Relaxed surfaces of BrC12As4N12F31 (P1)

Miller indices refer to the conventional cell with roughly a = 8.2 Å, b = 8.5 Å, c = 13.6 Å, alpha = 70.8°, beta = 109.5°, gamma = 102.6°. A slab's termination, or an adsorbate's site, needn't be the most stable one. Unless it was free, the lattice is the bulk crystal's, which may come from another functional.

A (101) slab (8 As, 2 Br, 24 C, 62 F and 24 N atoms), relaxed in r2SCAN+rVV10 with the first 74 atoms held:
120
Lattice="8.245 0 0 -2.2387 16.53 0 0 0 29.8046" pbc="T T F"
C 1.354 7.882 11.15
As 5.726 8.849 11.297
N 4.39 1.927 11.391
F 6.72 7.442 11.4
Br 4.424 10.77 11.359
F 1.436 6.642 11.494
C 1.374 10.064 11.707
C 2.129 3.189 11.793
F -1.157 9.769 11.892
F 1.01 3.82 11.987
N 1.442 8.791 12.143
C 4.274 2.995 12.205
N 3.177 3.663 12.437
F 1.45 10.988 12.602
F 1.607 13.877 12.62
F 6.467 0.991 12.722
F 0.451 16.236 12.725
F 5.348 3.383 12.796
F 5.07 6.227 12.966
N 3.757 13.573 13.064
C 2.661 14.254 13.256
N 5.444 8.393 13.428
F 5.902 13.379 13.593
C 4.79 14.035 13.74
F 2.574 7.079 13.817
F 0.133 7.211 13.781
C 5.314 7.124 13.858
F 7.492 4.474 14.049
F 5.734 10.514 14.091
N 2.53 15.319 14.069
F 3.802 1.227 14.246
As 1.411 8.299 14.185
C 5.649 9.269 14.425
F 2.703 9.428 14.369
F 0.247 9.554 14.359
As 0.697 16.278 14.431
N 4.834 15.082 14.54
F 0.021 14.692 14.566
F 1.455 0.524 14.74
C 3.682 15.677 14.674
F 1.846 12.275 15.023
N 5.422 6.719 15.094
F 4.472 3.758 15.321
C -0.56 4.153 15.292
F 5.868 0.162 15.463
N 7.757 2.861 15.554
N 5.771 8.985 15.694
F -0.647 11.805 15.677
F 1.367 7.908 15.845
C 5.675 7.694 15.944
N -0.452 5.157 16.139
F 1.135 16.196 16.096
F 3.766 11.405 16.369
C -0.689 12.81 16.48
F 2.986 13.77 16.541
N 6.403 13.395 16.649
F 2.65 2.572 16.68
As 2.293 12.193 16.686
C -0.325 2.595 16.82
F 1.42 10.717 16.877
As 4.047 3.562 16.967
Br 2.744 5.483 17.029
F 5.04 2.155 17.07
N 0.472 13.17 17.061
F 8.002 1.355 17.164
F 5.843 7.342 17.185
C -0.305 4.777 17.377
C -1.788 14.432 17.463
F 5.409 4.482 17.562
F 5.337 15.063 17.657
N -0.238 3.504 17.813
C 0.356 14.238 17.875
N -0.741 14.906 18.107
F -0.229 5.701 18.272
F 5.562 2.606 6.963
F 4.4 4.984 7.087
N 7.724 2.318 7.356
C 6.625 2.985 7.587
F 1.637 2.139 7.843
C 0.521 2.774 8.026
N 6.5 4.045 8.404
F 0.946 9.755 8.375
F 5.538 6.488 8.612
As 4.64 5.044 8.783
F 3.975 3.448 8.921
N 0.564 3.803 8.851
C -0.593 4.386 9.012
F 3.161 5.808 9.119
F 5.767 1.023 9.353
C 1.124 9.437 9.621
F 6.161 9.066 9.656
F -0.639 5.383 9.826
N 1.192 8.146 9.884
F 3.267 0.56 10.007
F 5.096 4.929 10.445
N 1.223 10.443 10.467
F 7.678 0.154 10.706
C 3.228 1.568 10.809
F 6.907 2.524 10.871
As 6.209 0.95 11.018
N 2.076 2.152 10.979
F 4.331 7.862 11.007
F 3.093 16.004 11.208
F 2.537 12.261 18.384
F 1.424 14.626 18.481
F 3.42 0.934 18.632
N 3.777 3.099 19.1
F 0.937 1.789 19.423
C 3.616 1.835 19.532
F 6.735 1.901 19.47
F 4.113 5.216 19.763
As -0.225 2.987 19.857
F 1.06 4.131 20.014
C 3.961 3.978 20.099
F 6.856 4.235 20.076
N 3.643 1.437 20.776
N 3.991 3.703 21.375
F -0.199 2.562 21.501
C 3.834 2.42 21.634
F 3.875 2.082 22.888

A (-112) slab (8 As, 2 Br, 24 C, 62 F and 24 N atoms), relaxed in r2SCAN+rVV10 with the first 52 atoms held:
120
Lattice="10.1593 0 0 -0.3879 13.973 0 0 0 26.0537" pbc="T T F"
F 1.656 10.807 10.794
C 5.647 6.183 11.108
C 9.34 13.231 11.099
F 8.396 4.946 11.195
As 7.863 10.442 11.154
N 0.504 0.144 11.317
As 7.3 3.616 11.28
N 4.72 7.07 11.348
F 6.04 2.446 11.402
F 9.295 9.568 11.557
N 5.823 5.025 11.776
N 9.107 12.124 11.824
C 3.93 6.742 12.352
F -0.189 7.101 12.394
C 0.865 13.829 12.363
F 5.103 0.065 12.464
F 2.238 0.672 12.598
F 2.987 7.592 12.631
N 0.912 5.213 12.741
C 4.936 4.841 12.773
F 7.315 10.331 12.797
F 7.711 0.405 12.922
F 7.401 7.324 12.88
C -0.235 12.007 12.888
N 3.663 12.135 12.875
F 7.61 3.5 12.973
N 3.981 5.663 13.109
C -0.068 6.011 13.066
C 4.647 12.946 13.146
F 1.96 3.321 13.247
N 0.735 12.822 13.203
F 5.039 3.747 13.443
F 2.658 10.241 13.445
C 0.982 4.137 13.499
C 3.643 11.063 13.641
F 9.735 10.993 13.66
N 9.197 5.803 14.053
N 5.596 12.757 14.083
F 6.052 1.388 14.449
N 0.177 3.783 14.482
F 8.969 8.375 14.454
As 7.361 0.282 14.607
F 6.624 5.865 14.65
As 7.714 7.199 14.57
N 4.508 10.719 14.577
C 9.382 4.642 14.709
F 8.153 13.003 14.727
C 5.459 11.595 14.753
F 8.462 1.51 15.04
F 6.526 8.341 14.988
F 3.268 13.946 15.05
F 1.518 7.036 15.076
F -0.02 10.619 6.933
F 5.162 3.898 6.952
N 6.213 1.989 7.338
F 2.584 4.204 7.412
N 9.126 8.711 7.419
F 2.507 11.124 7.484
C 5.254 2.818 7.65
C -0.1 9.58 7.694
F 7.204 0.074 7.869
C 6.255 0.924 8.117
F 8.166 6.812 8.053
C 9.089 7.699 8.268
N 4.341 2.646 8.624
N 0.801 9.489 8.689
F 0.824 12.115 8.947
F 4.156 5.238 8.969
N 5.445 0.616 9.11
As 2.855 4.107 9.102
F 1.762 2.798 9.213
As 2.167 11.053 9.164
C 4.51 1.504 9.316
N 9.883 7.475 9.295
C 0.643 8.389 9.45
F 3.346 9.825 9.351
F 1.717 5.305 9.499
F 6.845 3.877 9.63
F 8.597 10.757 9.594
F 3.22 12.335 9.567
F 6.466 6.42 10.146
F 8.571 13.429 10.081
F 3.664 1.268 10.257
F 1.492 8.222 10.405
F 7.112 8.998 10.619
Br 6.06 11.776 10.568
F 3.331 3.848 10.748
F 8.481 2.464 10.871
F 3.656 2.596 15.466
F 1.161 9.587 15.537
F 8.542 4.364 15.645
F 6.351 11.337 15.647
F 6.891 0 16.244
F 8.174 6.92 16.214
F 1.871 12.136 16.163
Br 1.175 0.968 16.293
F 3.101 5.573 16.356
C 4.468 2.464 16.461
C 0.328 9.39 16.497
N 5.341 3.419 16.648
F 3.055 8.082 16.644
As 2.639 13.591 16.645
As 1.957 6.774 16.731
N 9.591 10.314 16.72
F 0.654 5.641 16.839
F 4.116 12.741 16.933
N 4.317 1.361 17.214
N 0.47 8.242 17.186
C 6.114 3.216 17.695
C 8.784 10.028 17.723
F 7 4.134 17.94
F 7.881 10.919 18.002
C 5.185 1.303 18.236
C 9.713 8.089 18.159
F 2.271 13.451 18.327
F 2.195 6.674 18.426
N 6.094 2.195 18.534
N 8.785 8.948 18.483
F 9.767 6.996 18.842
F 5.103 0.273 19.011

A (-111) slab (8 As, 2 Br, 24 C, 62 F and 24 N atoms), relaxed in r2SCAN+rVV10 with the first 72 atoms held:
120
Lattice="10.1593 0 0 4.9407 12.1107 0 0 0 30.825" pbc="T T F"
Br 1.115 0.688 11.365
F 7.401 7.782 11.415
F 3.62 2.384 11.67
C 9.382 4.564 11.844
N 9.197 5.896 11.78
F 6.624 5.683 12.34
C 4.4 1.748 12.48
N 4.166 0.433 12.63
F 8.541 3.896 12.554
F 7.315 10.505 12.693
As 7.714 6.91 12.869
N 5.334 2.441 13.072
F 11.677 6.537 13.247
F 12.817 10.134 13.231
F 8.969 8.013 13.293
C 9.924 11.962 13.527
N 13.822 12.082 13.574
F 3.157 4.715 13.722
F 6.526 7.743 13.755
F 9.735 10.708 13.761
C 13.802 10.78 13.776
C 6.084 1.715 13.877
F 9.934 1.856 14.062
N 5.953 0.437 14.175
C 9.865 0.574 14.18
F 10.87 4.46 14.184
F 8.178 5.92 14.208
F 7.069 2.338 14.455
N 4.508 10.052 14.458
F 2.382 1.954 14.623
As 12.13 5.56 14.6
F 11.3 8.573 14.85
N 5.596 12.094 14.931
C 5.459 10.755 15.008
F 3.067 6.786 15.122
C 10.477 7.93 15.601
F 8.153 12.024 15.618
N 10.654 6.596 15.677
F 6.349 10.122 15.693
As 2.032 1.086 16.074
F 2.282 4.696 16.06
F 6.791 4.412 16.224
N 9.551 8.614 16.214
F 8.487 0.611 16.33
F 10.883 2.145 16.43
F 11.947 10.667 16.426
C 9.766 5.983 16.485
F 9.869 4.705 16.592
N 5.742 6.33 16.623
C 5.813 5.028 16.817
F 3.133 1.989 17.013
C 8.761 7.871 16.963
N 8.811 6.567 17.154
F 4.642 8.173 17.161
C 4.763 6.896 17.271
F 1.546 0.092 17.399
N 5.008 4.27 17.535
F 14.125 10.752 17.523
Br 5.946 1.059 17.646
F 7.818 8.504 17.594
As 12.694 11.714 17.556
F 12.232 8.153 17.696
F 8.451 2.755 17.95
C 4.053 4.935 18.125
N 3.868 6.267 18.061
F 11.455 6.054 18.621
C 9.23 2.119 18.761
F 3.212 4.267 18.835
N 8.997 0.805 18.911
F 12.146 10.876 18.974
As 12.545 7.282 19.15
N 10.165 2.813 19.353
F 8.384 9.231 7.027
N 9.205 11.281 7.261
F 5.162 1.163 7.615
C 9.248 10.008 7.606
C 10.083 12.015 7.89
F 7.717 1.461 8.324
N 10.074 9.425 8.453
N 10.986 11.578 8.786
C 10.908 10.257 9.021
F 13.492 11.685 9.594
As 7.355 0.773 9.854
F 1.938 4.034 9.908
F 11.747 9.765 9.866
F 3.654 0.225 10.029
F 6 1.823 10.013
F 7.119 10.301 10.133
N 11.08 5.959 10.352
C 11.137 4.652 10.527
F 8.391 1.807 10.726
F 10.012 7.806 10.941
C 10.111 6.526 11.019
N 10.333 3.896 11.248
F 9.295 10.381 11.244
As 7.859 11.343 11.273
F 11.75 12.044 11.262
F 6.471 6.563 19.477
F 3.652 8.375 19.586
C 9.824 0.226 19.799
F 11.368 8.111 20.049
F 14.577 11.081 20.032
C 10.909 2.095 20.169
F 7.864 4.584 20.156
N 0.627 0.813 20.461
F 5.395 4.693 20.54
F 2.849 6.284 20.489
F 1.713 2.726 20.772
As 6.78 5.65 20.912
F 6.322 8.8 20.916
F 7.973 6.785 21.378
C 5.425 8.326 21.711
N 5.385 6.989 21.853
N 4.65 9.185 22.318
F 6.886 4.906 22.455
C 4.396 6.569 22.662
F 4.283 5.297 22.83
C 3.741 8.618 23.086
N 3.553 7.331 23.306
F 13.097 9.426 23.711

A (1-10) slab (8 As, 2 Br, 24 C, 62 F and 24 N atoms), relaxed in r2SCAN+rVV10 with the first 52 atoms held:
120
Lattice="10.1593 0 0 0.11 13.3141 0 0 0 27.4625" pbc="T T F"
N 5.334 0.98 11.539
C 9.382 3.431 11.457
N 4.72 7.576 11.507
C 0.628 10.032 11.454
C 10.092 5.563 11.63
N 6.063 12.007 11.565
C 9.975 12.125 11.634
F 8.541 2.507 11.768
C 3.93 6.568 11.817
F 1.518 9.151 11.76
C 6.194 13.273 11.905
N 9.197 4.636 12.029
N 0.766 11.25 12.018
F 9.971 6.74 12.135
F 10.044 13.311 12.135
F 6.624 4.183 12.422
F 7.401 6.47 12.596
F 3.322 10.864 12.591
F 7.069 0.237 12.709
F 2.987 6.828 12.672
F 7.117 9.286 12.663
F 2.492 13.132 12.676
F 3.157 2.678 13.184
F 0.711 2.235 13.471
As 7.714 5.016 13.467
F 8.597 11.143 13.548
As 2.142 11.683 13.546
F 1.518 4.509 13.625
F 9.295 8.844 13.67
F 8.178 3.511 14.181
As 7.863 9.677 14.153
F 1.656 10.181 14.245
As 1.971 3.009 14.357
F 8.969 5.788 14.362
F 0.834 12.449 14.359
F 6.526 5.332 14.642
F 3.243 12.036 14.799
Br 6.056 10.917 14.919
F 7.315 8.269 15.008
F 6.791 1.231 15.247
F 2.282 1.558 15.236
F 2.658 7.688 15.307
F 3.067 3.844 15.395
F 9.869 1.315 15.709
N 0.495 3.414 15.795
N 9.107 10.097 15.914
F 1.141 5.548 15.998
F 9.735 7.944 16.046
F 8.561 12.269 15.988
C 5.813 1.494 16.061
C 3.643 8.001 16.092
C 9.766 2.493 16.218
F 2.186 11.812 6.918
F 8.625 5.276 7.564
F 3.697 0.34 7.718
F 6.145 4.821 7.756
F 6.93 7.113 7.918
F 4.373 11.328 7.976
As 2.989 12.268 8.342
As 7.366 5.627 8.64
Br 1.143 0.314 9.116
F 2.39 10.954 9.327
F 1.923 3.884 9.483
F 8.031 10.344 9.533
F 7.628 4.192 9.58
F 8.395 6.465 9.754
F 5.042 3.948 10.002
N 5.813 6.051 10.069
F 3.648 1.591 10.237
N 4.277 12.729 10.197
C 0.964 4.135 10.322
F 6.456 8.186 10.269
C 8.993 10.643 10.35
F 4.874 10.572 10.372
C 4.935 5.131 10.501
N 0.165 3.126 10.609
C 5.642 7.259 10.636
N 9.847 9.675 10.626
C 4.406 0.64 10.678
C 5.079 11.796 10.728
N 0.903 5.371 10.78
N 9.006 11.884 10.796
N 3.975 5.329 11.365
N 4.546 7.059 16.285
N 5.01 0.491 16.355
C 0.315 4.624 16.355
C 9.325 11.32 16.421
N 5.749 2.738 16.497
C 9.903 9.155 16.454
N 3.613 9.214 16.61
N 8.813 2.692 17.086
C 5.489 7.41 17.119
C 4.055 0.818 17.187
N 9.55 4.941 17.219
C 4.766 2.943 17.332
N 0.674 9.354 17.349
N 10.223 11.643 17.311
F 6.404 6.538 17.375
C 4.61 9.454 17.419
C 8.763 3.932 17.535
F 3.327 13.209 17.512
N 3.877 2.026 17.749
C 0.788 10.617 17.712
F 4.647 4.132 17.818
N 5.584 8.593 17.754
F 4.656 10.626 17.959
F 1.295 1.606 18.09
F 8.177 8.265 18.145
F 2.062 3.88 18.266
F 7.317 10.501 18.342
F 7.823 4.188 18.394
F 1.725 10.88 18.575
As 2.336 2.439 19.193
As 7.086 9.036 19.241
F 2.79 0.948 19.896
F 6.67 7.506 19.887
F 3.569 3.241 20.066
F 5.81 9.762 20.116
F 1.094 2.779 20.292
F 8.291 9.394 20.372
